Relaxed surfaces of BiCe11O24 (P-3m1)

Miller indices refer to the conventional cell with roughly a = 7.7 Å, c = 9.4 Å. A slab's termination, or an adsorbate's site, needn't be the most stable one. Unless it was free, the lattice is the bulk crystal's, which may come from another functional.

A (0001) slab with H added as an adsorbate (BiCe11HO24), relaxed in r2SCAN with the first 12 atoms held:
37
Lattice="7.6937 0 0 -3.8469 6.663 0 0 0 23.4479" pbc="T T F"
O -0.005 2.189 6.591
O 3.842 2.222 6.609
O -1.957 5.57 6.591
O 1.947 5.57 6.59
Ce 1.921 1.113 7.351
Ce 5.763 1.112 7.351
Ce -0.005 4.443 7.358
Ce 3.842 4.441 7.351
O -1.903 3.347 8.124
O 1.893 3.348 8.124
O -0.004 6.634 8.124
O 7.688 0.001 8.203
O 1.972 1.162 9.677
O 5.712 1.162 9.677
O -0.005 4.418 9.673
O 3.842 4.372 9.696
Ce 3.842 0.001 10.445
Bi 3.842 6.646 10.445
Ce 1.925 3.333 10.484
Ce 5.759 3.333 10.484
O 3.842 2.196 11.333
O -1.853 5.53 11.322
O 1.843 5.53 11.322
O -0.005 2.292 11.426
O 3.842 0.002 12.857
O 2.017 3.38 12.905
O 5.667 3.382 12.906
O 3.843 6.545 13.013
Ce -0.003 2.215 13.623
Ce 3.843 2.155 13.598
Ce -1.873 5.582 13.585
Ce 1.864 5.583 13.586
O 1.939 1.116 14.393
O 5.745 1.116 14.391
O -0.004 4.442 14.385
O 3.841 4.404 14.827
H 3.841 4.396 15.789

A (0001) slab with H added as an adsorbate (BiCe11HO24), relaxed in r2SCAN with the first 12 atoms held:
37
Lattice="7.6937 0 0 -3.8469 6.663 0 0 0 23.4479" pbc="T T F"
O -0.005 2.189 6.591
O 3.842 2.222 6.609
O -1.957 5.57 6.591
O 1.947 5.57 6.59
Ce 1.921 1.113 7.351
Ce 5.763 1.112 7.351
Ce -0.005 4.443 7.358
Ce 3.842 4.441 7.351
O -1.903 3.347 8.124
O 1.893 3.348 8.124
O -0.004 6.634 8.124
O 7.688 0.001 8.203
O 2.009 1.164 9.684
O 5.675 1.164 9.684
O 3.842 4.338 9.685
O -0.005 4.443 9.69
Bi 7.69 0.001 10.427
Ce -1.924 3.335 10.483
Ce 1.914 3.336 10.483
Ce -0.004 6.658 10.482
O -0.004 2.26 11.327
O -1.896 5.535 11.326
O 1.887 5.535 11.327
O 3.842 2.221 11.429
O 7.689 0 12.929
O -1.85 3.377 12.911
O 1.839 3.378 12.912
O -0.004 6.57 12.912
Ce -0.004 2.155 13.586
Ce 3.844 2.222 13.636
Ce -1.985 5.586 13.586
Ce 1.976 5.585 13.586
O 1.922 1.112 14.395
O 5.763 1.112 14.396
O 3.842 4.44 14.396
O -0.005 4.44 14.807
H -0.005 4.437 15.77

A (0001) slab (BiCe11O24, net moment 1 μB), relaxed in r2SCAN with the first 12 atoms held:
36
Lattice="7.6937 0 0 -3.8469 6.663 0 0 0 23.4479" pbc="T T F"
O -0.005 2.189 6.591
O 3.842 2.222 6.609
O -1.957 5.57 6.591
O 1.947 5.57 6.59
Ce 1.921 1.113 7.351
Ce 5.763 1.112 7.351
Ce -0.005 4.443 7.358
Ce 3.842 4.441 7.351
O -1.903 3.347 8.124
O 1.893 3.348 8.124
O -0.004 6.634 8.124
O 7.688 0.001 8.203
O 1.97 1.141 9.647
O 5.714 1.141 9.648
O 3.842 4.386 9.649
O -0.005 4.443 9.696
Ce 3.842 0.011 10.455
Bi 7.689 0 10.489
Ce 1.928 3.327 10.455
Ce 5.756 3.327 10.455
O -0.005 2.176 11.253
O 3.842 2.224 11.3
O -1.965 5.574 11.254
O 1.955 5.574 11.254
O -1.896 3.348 12.782
O 1.887 3.348 12.783
O -0.005 6.632 12.782
O 3.842 6.661 12.829
Ce -0.005 2.229 13.587
Ce 3.842 2.222 13.58
Ce -1.922 5.551 13.587
Ce 1.912 5.551 13.587
O 1.933 1.119 14.334
O 5.75 1.12 14.334
O 3.842 4.421 14.334
O -0.005 4.446 14.368
